Relaxed structures from a DFT study of H2 adsorbed on Si-terminated CoSi2(111) precovered with 2.0 Co(Cp) per nm²

They can include metastable forms and reference structures, such as a clean host or a free molecule. Learned potentials proposed many of the starting structures, and made any amorphous part.

A slab (C15Co51H17Si96), relaxed in rev-vdW-DF2 with the first 72 atoms held:
179
Lattice="13.1029 0 0 -6.5515 11.3475 0 0 0 27.5" pbc="T T F"
Si 4.368 0 6
Si 10.919 0 6
Si 1.092 1.891 6
Si 7.643 1.891 6
Si -2.184 3.783 6
Si 4.368 3.783 6
Si 1.092 5.674 6
Si 7.643 5.674 6
Si -2.184 7.565 6
Si 4.368 7.565 6
Si -5.46 9.456 6
Si 1.092 9.456 6
Co 2.184 0 6.772
Co 8.735 0 6.772
Co -1.092 1.891 6.772
Co 5.46 1.891 6.772
Co 2.184 3.783 6.772
Co 8.735 3.783 6.772
Co -1.092 5.674 6.772
Co 5.459 5.674 6.772
Co -4.368 7.565 6.772
Co 2.184 7.565 6.772
Co -1.092 9.456 6.772
Co 5.459 9.456 6.772
Si 0 0 7.544
Si 6.551 0 7.544
Si 3.276 1.891 7.544
Si 9.827 1.891 7.544
Si 0 3.783 7.544
Si 6.551 3.783 7.544
Si -3.276 5.674 7.544
Si 3.276 5.674 7.544
Si 0 7.565 7.544
Si 6.551 7.565 7.544
Si -3.276 9.456 7.544
Si 3.276 9.456 7.544
Si 2.184 0 9.088
Si 8.735 0 9.088
Si -1.092 1.891 9.088
Si 5.46 1.891 9.088
Si 2.184 3.783 9.088
Si 8.735 3.783 9.088
Si -1.092 5.674 9.088
Si 5.459 5.674 9.088
Si -4.368 7.565 9.088
Si 2.184 7.565 9.088
Si -1.092 9.456 9.088
Si 5.459 9.456 9.088
Co 0 0 9.861
Co 6.551 0 9.861
Co 3.276 1.891 9.861
Co 9.827 1.891 9.861
Co 0 3.783 9.861
Co 6.551 3.783 9.861
Co -3.276 5.674 9.861
Co 3.276 5.674 9.861
Co 0 7.565 9.861
Co 6.551 7.565 9.861
Co -3.276 9.456 9.861
Co 3.276 9.456 9.861
Si 4.368 0 10.633
Si 10.919 0 10.633
Si 1.092 1.891 10.633
Si 7.643 1.891 10.633
Si -2.184 3.783 10.633
Si 4.368 3.783 10.633
Si 1.092 5.674 10.633
Si 7.643 5.674 10.633
Si -2.184 7.565 10.633
Si 4.368 7.565 10.633
Si -5.46 9.456 10.633
Si 1.092 9.456 10.633
Si -0.005 0.013 12.181
Si 3.276 1.891 12.175
Si 9.841 1.893 12.181
Si -0.006 3.771 12.183
Si 6.546 3.796 12.181
Si -3.275 5.674 12.175
Si 3.29 5.675 12.181
Si -0.005 7.577 12.181
Si 6.545 7.554 12.182
Si -3.261 9.458 12.181
Si 3.276 9.456 12.175
Si -0.006 11.337 12.182
Co 7.644 1.893 12.898
Co 1.093 5.674 12.898
Co -5.458 9.458 12.898
Co 4.368 0.002 12.961
Co 10.92 0 12.959
Co 1.094 1.893 12.961
Co -2.183 3.784 12.961
Co 4.368 3.783 12.96
Co 7.645 5.675 12.961
Co -2.183 7.565 12.959
Co 4.368 7.567 12.961
Co 1.094 9.458 12.961
Si 2.184 -0.001 13.704
Si 8.736 0.003 13.702
Si 5.462 1.893 13.705
Si 2.185 3.785 13.705
Si 8.735 3.782 13.703
Si -1.09 5.675 13.703
Si -4.367 7.567 13.704
Si 2.183 7.564 13.701
Si 5.462 9.458 13.702
Si -1.091 1.892 13.754
Si 5.46 5.675 13.755
Si -1.091 9.457 13.755
Si 7.643 1.889 15.14
Si 1.091 5.671 15.14
Si 7.643 9.454 15.14
Si 4.362 0.004 15.261
Si 1.098 1.888 15.26
Si 4.363 3.773 15.259
Si 10.915 3.786 15.26
Si 7.649 5.67 15.26
Si -2.189 7.557 15.258
Si 4.363 7.566 15.26
Si 1.096 9.454 15.26
Si 4.364 11.34 15.258
Co 8.709 0.04 16.03
Co 5.509 1.888 16.037
Co 8.709 3.735 16.029
Co 2.158 3.823 16.036
Co -1.043 5.671 16.033
Co 2.157 7.518 16.027
Co 8.709 7.605 16.034
Co 5.508 9.453 16.03
Co -4.394 11.301 16.032
Co 12.011 1.888 16.106
Co 5.458 5.67 16.106
Co -1.094 9.454 16.106
Si 13.086 0.024 16.661
Si 3.276 1.89 16.665
Si 9.858 1.888 16.657
Si -0.016 3.754 16.658
Si 6.536 3.806 16.661
Si -3.276 5.673 16.665
Si 3.305 5.672 16.661
Si 6.534 7.535 16.656
Si -0.017 7.59 16.658
Si -3.246 9.454 16.661
Si 3.276 9.455 16.659
Si -0.015 11.318 16.659
Co 7.64 1.897 17.761
Co 1.086 5.664 17.761
Co -5.452 9.454 17.761
H 1.918 0.254 19.443
H 9.307 3.498 19.433
H 2.505 3.855 19.447
H -1.136 6.294 19.437
H 8.256 7.225 19.438
C 7.435 0.702 19.464
H 9.68 0.814 19.461
C 8.722 1.326 19.457
H 5.366 1.583 19.45
C 6.443 1.733 19.465
C 8.525 2.744 19.452
C 7.116 2.995 19.459
H -0.202 3.751 19.485
H 6.64 3.974 19.484
C 0.403 4.655 19.46
C 1.833 4.71 19.464
C -0.09 5.998 19.456
C 2.224 6.086 19.463
H 3.244 6.461 19.481
C 1.035 6.883 19.457
H 0.996 7.969 19.463
H 5.723 8.188 19.467
C 7.971 8.274 19.457
C 6.633 8.783 19.46
H -3.148 9.336 19.484
C -4.235 9.388 19.459
C 6.703 10.211 19.463
C -5.019 10.586 19.461
H 5.855 10.892 19.48
H 0.694 10.978 19.483
H 3.289 9.438 19.729
H 3.288 9.435 20.485

A slab (C15Co51H17Si96), relaxed in rev-vdW-DF2 with the first 72 atoms held:
179
Lattice="13.1029 0 0 -6.5515 11.3475 0 0 0 27.5" pbc="T T F"
Si 4.368 0 6
Si 10.919 0 6
Si 1.092 1.891 6
Si 7.643 1.891 6
Si -2.184 3.783 6
Si 4.368 3.783 6
Si 1.092 5.674 6
Si 7.643 5.674 6
Si -2.184 7.565 6
Si 4.368 7.565 6
Si -5.46 9.456 6
Si 1.092 9.456 6
Co 2.184 0 6.772
Co 8.735 0 6.772
Co -1.092 1.891 6.772
Co 5.46 1.891 6.772
Co 2.184 3.783 6.772
Co 8.735 3.783 6.772
Co -1.092 5.674 6.772
Co 5.459 5.674 6.772
Co -4.368 7.565 6.772
Co 2.184 7.565 6.772
Co -1.092 9.456 6.772
Co 5.459 9.456 6.772
Si 0 0 7.544
Si 6.551 0 7.544
Si 3.276 1.891 7.544
Si 9.827 1.891 7.544
Si 0 3.783 7.544
Si 6.551 3.783 7.544
Si -3.276 5.674 7.544
Si 3.276 5.674 7.544
Si 0 7.565 7.544
Si 6.551 7.565 7.544
Si -3.276 9.456 7.544
Si 3.276 9.456 7.544
Si 2.184 0 9.088
Si 8.735 0 9.088
Si -1.092 1.891 9.088
Si 5.46 1.891 9.088
Si 2.184 3.783 9.088
Si 8.735 3.783 9.088
Si -1.092 5.674 9.088
Si 5.459 5.674 9.088
Si -4.368 7.565 9.088
Si 2.184 7.565 9.088
Si -1.092 9.456 9.088
Si 5.459 9.456 9.088
Co 0 0 9.861
Co 6.551 0 9.861
Co 3.276 1.891 9.861
Co 9.827 1.891 9.861
Co 0 3.783 9.861
Co 6.551 3.783 9.861
Co -3.276 5.674 9.861
Co 3.276 5.674 9.861
Co 0 7.565 9.861
Co 6.551 7.565 9.861
Co -3.276 9.456 9.861
Co 3.276 9.456 9.861
Si 4.368 0 10.633
Si 10.919 0 10.633
Si 1.092 1.891 10.633
Si 7.643 1.891 10.633
Si -2.184 3.783 10.633
Si 4.368 3.783 10.633
Si 1.092 5.674 10.633
Si 7.643 5.674 10.633
Si -2.184 7.565 10.633
Si 4.368 7.565 10.633
Si -5.46 9.456 10.633
Si 1.092 9.456 10.633
Si 3.283 1.895 12.178
Si 9.834 1.889 12.18
Si -0.004 3.795 12.182
Si 6.548 3.787 12.18
Si -3.273 5.677 12.184
Si 3.277 5.667 12.179
Si -0.001 7.566 12.184
Si 6.565 7.567 12.181
Si -3.275 9.456 12.184
Si 3.276 9.464 12.178
Si -0.006 11.337 12.184
Si 6.546 11.345 12.179
Co 1.093 1.895 12.906
Co 7.643 1.889 12.905
Co 4.371 7.567 12.906
Co 4.367 0.002 12.956
Co 10.921 0.001 12.961
Co -2.183 3.782 12.954
Co 4.368 3.784 12.961
Co 1.097 5.675 12.956
Co 7.644 5.674 12.954
Co -2.183 7.567 12.952
Co -5.46 9.461 12.956
Co 1.095 9.456 12.956
Si 2.184 0.004 13.704
Si -1.091 1.896 13.722
Si 5.46 1.889 13.72
Si 2.183 3.786 13.723
Si 8.735 3.78 13.698
Si -1.092 5.678 13.731
Si 5.464 5.677 13.721
Si -4.363 7.566 13.732
Si 2.188 7.567 13.704
Si -1.093 9.454 13.733
Si 5.464 9.457 13.723
Si 2.183 11.346 13.721
Si 1.09 1.891 15.15
Si 7.642 1.887 15.149
Si 4.369 7.562 15.149
Si 4.368 3.779 15.256
Si 10.914 3.784 15.258
Si 1.09 5.677 15.259
Si 7.649 5.669 15.257
Si -2.184 7.564 15.264
Si 1.09 9.448 15.26
Si -5.455 9.456 15.259
Si -2.189 11.34 15.26
Si 4.365 11.345 15.257
Co 2.152 0.049 16.023
Co 8.704 3.727 16.015
Co 2.244 7.562 16.023
Co 8.707 0.059 16.061
Co -1.026 1.881 16.061
Co 5.526 1.895 16.059
Co 2.157 3.717 16.06
Co -1.095 5.675 16.055
Co 5.42 5.725 16.06
Co -4.364 7.562 16.056
Co -1.095 9.449 16.058
Co 5.418 9.399 16.06
Si 3.334 1.877 16.639
Si 9.884 1.902 16.64
Si 6.533 3.836 16.637
Si 3.237 5.627 16.638
Si 3.236 9.499 16.64
Si 6.532 11.29 16.639
Si -0.018 3.812 16.674
Si 9.818 5.658 16.696
Si 0.016 7.562 16.706
Si 6.587 7.563 16.672
Si -3.284 9.468 16.705
Si -0.019 11.313 16.672
Co 1.104 1.875 17.772
Co 7.655 1.907 17.771
Co 4.351 7.56 17.772
C 1.036 0.628 19.447
H 3.256 0.956 19.44
C 2.253 1.378 19.445
C 8.806 2.388 19.447
H 9.813 2.797 19.448
C 7.599 3.156 19.444
H 7.542 4.242 19.434
H 2.483 6.161 19.448
C 3.351 6.817 19.449
C 3.309 8.246 19.448
H 2.405 8.851 19.441
H -5.589 10.89 19.439
H 9.138 0.165 19.473
C 7.019 0.914 19.497
C 8.446 1.003 19.479
H 11.993 1.302 19.477
C -0.053 1.556 19.48
C 6.496 2.245 19.475
H 5.443 2.514 19.468
C 1.914 2.768 19.475
C 0.489 2.879 19.5
H 2.619 3.596 19.466
H 5.091 5.393 19.471
C 4.724 6.416 19.479
C 5.532 7.596 19.497
H 6.619 7.627 19.546
C 4.657 8.727 19.475
H 4.964 9.769 19.468
H -0.114 11.343 19.547
H -0.08 3.806 19.555
H -2.259 5.398 19.809
H -2.305 5.208 20.538

A slab (C15Co51H17Si96), relaxed in rev-vdW-DF2 with the first 72 atoms held:
179
Lattice="13.1029 0 0 -6.5515 11.3475 0 0 0 27.5" pbc="T T F"
Si 4.368 0 6
Si 10.919 0 6
Si 1.092 1.891 6
Si 7.643 1.891 6
Si -2.184 3.783 6
Si 4.368 3.783 6
Si 1.092 5.674 6
Si 7.643 5.674 6
Si -2.184 7.565 6
Si 4.368 7.565 6
Si -5.46 9.456 6
Si 1.092 9.456 6
Co 2.184 0 6.772
Co 8.735 0 6.772
Co -1.092 1.891 6.772
Co 5.46 1.891 6.772
Co 2.184 3.783 6.772
Co 8.735 3.783 6.772
Co -1.092 5.674 6.772
Co 5.459 5.674 6.772
Co -4.368 7.565 6.772
Co 2.184 7.565 6.772
Co -1.092 9.456 6.772
Co 5.459 9.456 6.772
Si 0 0 7.544
Si 6.551 0 7.544
Si 3.276 1.891 7.544
Si 9.827 1.891 7.544
Si 0 3.783 7.544
Si 6.551 3.783 7.544
Si -3.276 5.674 7.544
Si 3.276 5.674 7.544
Si 0 7.565 7.544
Si 6.551 7.565 7.544
Si -3.276 9.456 7.544
Si 3.276 9.456 7.544
Si 2.184 0 9.088
Si 8.735 0 9.088
Si -1.092 1.891 9.088
Si 5.46 1.891 9.088
Si 2.184 3.783 9.088
Si 8.735 3.783 9.088
Si -1.092 5.674 9.088
Si 5.459 5.674 9.088
Si -4.368 7.565 9.088
Si 2.184 7.565 9.088
Si -1.092 9.456 9.088
Si 5.459 9.456 9.088
Co 0 0 9.861
Co 6.551 0 9.861
Co 3.276 1.891 9.861
Co 9.827 1.891 9.861
Co 0 3.783 9.861
Co 6.551 3.783 9.861
Co -3.276 5.674 9.861
Co 3.276 5.674 9.861
Co 0 7.565 9.861
Co 6.551 7.565 9.861
Co -3.276 9.456 9.861
Co 3.276 9.456 9.861
Si 4.368 0 10.633
Si 10.919 0 10.633
Si 1.092 1.891 10.633
Si 7.643 1.891 10.633
Si -2.184 3.783 10.633
Si 4.368 3.783 10.633
Si 1.092 5.674 10.633
Si 7.643 5.674 10.633
Si -2.184 7.565 10.633
Si 4.368 7.565 10.633
Si -5.46 9.456 10.633
Si 1.092 9.456 10.633
Si -0.005 0.013 12.181
Si 3.276 1.892 12.175
Si 9.841 1.893 12.181
Si -0.007 3.771 12.183
Si 6.546 3.796 12.181
Si -3.276 5.674 12.175
Si 3.29 5.676 12.181
Si -0.005 7.577 12.181
Si 6.545 7.554 12.183
Si -3.261 9.458 12.181
Si 3.276 9.456 12.174
Si -0.006 11.337 12.182
Co 7.645 1.894 12.898
Co 1.093 5.674 12.898
Co -5.458 9.457 12.898
Co 4.368 0.002 12.96
Co 10.919 0 12.96
Co 1.094 1.893 12.961
Co -2.184 3.784 12.961
Co 4.367 3.783 12.96
Co 7.645 5.675 12.962
Co -2.184 7.565 12.959
Co 4.368 7.567 12.961
Co 1.094 9.458 12.961
Si 2.183 0 13.703
Si 8.735 0.003 13.702
Si 5.462 1.893 13.702
Si 2.184 3.785 13.705
Si 8.735 3.782 13.705
Si -1.09 5.675 13.702
Si -4.368 7.567 13.705
Si 2.184 7.564 13.701
Si 5.462 9.458 13.702
Si -1.091 1.893 13.755
Si 5.46 5.675 13.755
Si -1.091 9.457 13.754
Si 7.643 1.89 15.14
Si 1.091 5.672 15.14
Si 7.642 9.454 15.14
Si 4.361 0.004 15.259
Si 1.097 1.889 15.26
Si 4.362 3.775 15.259
Si 10.913 3.786 15.26
Si 7.649 5.671 15.261
Si -2.19 7.557 15.258
Si 4.363 7.567 15.261
Si 1.096 9.453 15.259
Si 4.363 11.341 15.259
Co 8.708 0.04 16.032
Co 5.507 1.888 16.029
Co 8.708 3.736 16.035
Co 2.157 3.824 16.038
Co -1.044 5.671 16.03
Co 2.157 7.519 16.028
Co 8.708 7.605 16.036
Co 5.508 9.454 16.03
Co -4.395 11.302 16.03
Co 12.008 1.889 16.106
Co 5.457 5.671 16.108
Co -1.095 9.453 16.106
Si 13.085 0.025 16.659
Si 3.276 1.891 16.665
Si 9.855 1.888 16.664
Si -0.018 3.755 16.658
Si 6.533 3.806 16.66
Si -3.275 5.673 16.665
Si 3.305 5.673 16.663
Si 6.534 7.537 16.659
Si -0.018 7.59 16.656
Si -3.247 9.455 16.66
Si 3.276 9.456 16.66
Si -0.018 11.318 16.653
Co 7.636 1.895 17.76
Co 1.083 5.666 17.76
Co -5.45 9.457 17.761
H 1.769 0.32 19.432
H 5.481 1.034 19.431
C 6.491 1.437 19.448
H -1.132 6.343 19.429
H 8.413 7.287 19.447
C 7.702 0.674 19.456
H 9.855 1.321 19.496
C 8.801 1.589 19.469
C 6.841 2.824 19.456
C 8.27 2.917 19.466
H 6.145 3.66 19.476
H -0.251 3.782 19.48
H 2.458 3.83 19.452
H 8.85 3.837 19.452
C 0.373 4.673 19.458
C 1.804 4.699 19.466
C -0.092 6.026 19.45
C 2.223 6.067 19.466
H 3.25 6.422 19.488
C 1.05 6.887 19.455
H 1.032 7.974 19.459
H 5.819 8.07 19.48
C 8.055 8.313 19.462
C 6.685 8.727 19.464
C -4.23 9.487 19.458
H -3.143 9.511 19.482
C 6.655 10.157 19.459
C -5.096 10.627 19.453
H 5.762 10.777 19.469
H 1.223 10.937 19.454
H 3.387 9.396 19.738
H 3.377 9.384 20.493

A slab (C15Co51H17Si96), relaxed in rev-vdW-DF2 with the first 72 atoms held:
179
Lattice="13.1029 0 0 -6.5515 11.3475 0 0 0 27.5" pbc="T T F"
Si 4.368 0 6
Si 10.919 0 6
Si 1.092 1.891 6
Si 7.643 1.891 6
Si -2.184 3.783 6
Si 4.368 3.783 6
Si 1.092 5.674 6
Si 7.643 5.674 6
Si -2.184 7.565 6
Si 4.368 7.565 6
Si -5.46 9.456 6
Si 1.092 9.456 6
Co 2.184 0 6.772
Co 8.735 0 6.772
Co -1.092 1.891 6.772
Co 5.46 1.891 6.772
Co 2.184 3.783 6.772
Co 8.735 3.783 6.772
Co -1.092 5.674 6.772
Co 5.459 5.674 6.772
Co -4.368 7.565 6.772
Co 2.184 7.565 6.772
Co -1.092 9.456 6.772
Co 5.459 9.456 6.772
Si 0 0 7.544
Si 6.551 0 7.544
Si 3.276 1.891 7.544
Si 9.827 1.891 7.544
Si 0 3.783 7.544
Si 6.551 3.783 7.544
Si -3.276 5.674 7.544
Si 3.276 5.674 7.544
Si 0 7.565 7.544
Si 6.551 7.565 7.544
Si -3.276 9.456 7.544
Si 3.276 9.456 7.544
Si 2.184 0 9.088
Si 8.735 0 9.088
Si -1.092 1.891 9.088
Si 5.46 1.891 9.088
Si 2.184 3.783 9.088
Si 8.735 3.783 9.088
Si -1.092 5.674 9.088
Si 5.459 5.674 9.088
Si -4.368 7.565 9.088
Si 2.184 7.565 9.088
Si -1.092 9.456 9.088
Si 5.459 9.456 9.088
Co 0 0 9.861
Co 6.551 0 9.861
Co 3.276 1.891 9.861
Co 9.827 1.891 9.861
Co 0 3.783 9.861
Co 6.551 3.783 9.861
Co -3.276 5.674 9.861
Co 3.276 5.674 9.861
Co 0 7.565 9.861
Co 6.551 7.565 9.861
Co -3.276 9.456 9.861
Co 3.276 9.456 9.861
Si 4.368 0 10.633
Si 10.919 0 10.633
Si 1.092 1.891 10.633
Si 7.643 1.891 10.633
Si -2.184 3.783 10.633
Si 4.368 3.783 10.633
Si 1.092 5.674 10.633
Si 7.643 5.674 10.633
Si -2.184 7.565 10.633
Si 4.368 7.565 10.633
Si -5.46 9.456 10.633
Si 1.092 9.456 10.633
Si -0.006 0.013 12.181
Si 3.275 1.891 12.175
Si 9.841 1.893 12.181
Si -0.007 3.771 12.183
Si 6.546 3.795 12.181
Si -3.276 5.673 12.174
Si 3.29 5.676 12.181
Si -0.005 7.578 12.181
Si 6.545 7.554 12.182
Si -3.263 9.458 12.181
Si 3.276 9.456 12.175
Si -0.007 11.336 12.183
Co 7.644 1.891 12.898
Co 1.093 5.675 12.898
Co -5.46 9.458 12.898
Co 4.367 0.002 12.96
Co 10.919 0 12.96
Co 1.093 1.893 12.961
Co -2.184 3.784 12.961
Co 4.367 3.783 12.959
Co 7.644 5.675 12.961
Co -2.184 7.565 12.959
Co 4.368 7.567 12.961
Co 1.093 9.458 12.961
Si 2.183 -0.001 13.703
Si 8.735 0.002 13.705
Si 5.461 1.893 13.703
Si 2.184 3.785 13.705
Si 8.734 3.781 13.701
Si -1.09 5.675 13.701
Si -4.368 7.568 13.701
Si 2.183 7.564 13.703
Si 5.461 9.458 13.705
Si -1.092 1.892 13.755
Si 5.46 5.675 13.754
Si -1.091 9.457 13.754
Si 7.642 1.889 15.14
Si 1.09 5.671 15.14
Si 7.641 9.454 15.14
Si 4.362 0.004 15.259
Si 1.097 1.888 15.261
Si 4.361 3.774 15.258
Si 10.914 3.784 15.26
Si 7.647 5.671 15.259
Si -2.189 7.557 15.257
Si 4.361 7.568 15.26
Si 1.097 9.454 15.26
Si 4.362 11.339 15.26
Co 8.708 0.041 16.037
Co 5.506 1.889 16.032
Co 8.707 3.735 16.027
Co 2.156 3.823 16.037
Co -1.045 5.671 16.03
Co 2.156 7.519 16.03
Co 8.708 7.605 16.03
Co 5.508 9.453 16.036
Co -4.395 11.3 16.03
Co 12.009 1.888 16.107
Co 5.456 5.671 16.106
Co -1.094 9.454 16.106
Si 13.086 0.024 16.663
Si 3.274 1.89 16.665
Si 9.856 1.889 16.663
Si -0.018 3.754 16.659
Si 6.533 3.808 16.657
Si 3.304 5.672 16.661
Si 9.826 5.672 16.659
Si 6.535 7.535 16.658
Si -0.018 7.59 16.657
Si -3.246 9.453 16.657
Si 3.275 9.455 16.665
Si -0.018 11.32 16.658
Co 7.633 1.882 17.761
Co 1.098 5.673 17.761
Co 7.639 9.459 17.761
H 5.404 2.507 19.431
H 1.909 3.524 19.449
H 1.706 7.902 19.434
H 5.368 9.101 19.448
H -3.828 11.086 19.438
H 9.052 0.078 19.451
H 0.049 0.167 19.489
C 6.948 0.872 19.458
C 8.378 0.931 19.465
C 6.451 2.213 19.452
C 8.764 2.309 19.465
H 9.783 2.687 19.486
C 7.573 3.101 19.456
H -0.704 4.242 19.48
H 7.53 4.187 19.462
C 1.526 4.541 19.464
C 0.146 4.92 19.463
C 2.313 5.736 19.46
H 3.4 5.787 19.486
C 0.079 6.348 19.457
H -0.829 6.946 19.463
C 1.419 6.853 19.453
H 7.281 7.183 19.477
C 7.453 8.256 19.461
H -3.408 8.408 19.461
C -4.375 8.904 19.457
C 6.442 9.27 19.464
C -4.597 10.318 19.455
C -6.01 10.544 19.462
H -0.207 11.314 19.482
H 9.845 5.602 19.724
H 9.844 5.599 20.479
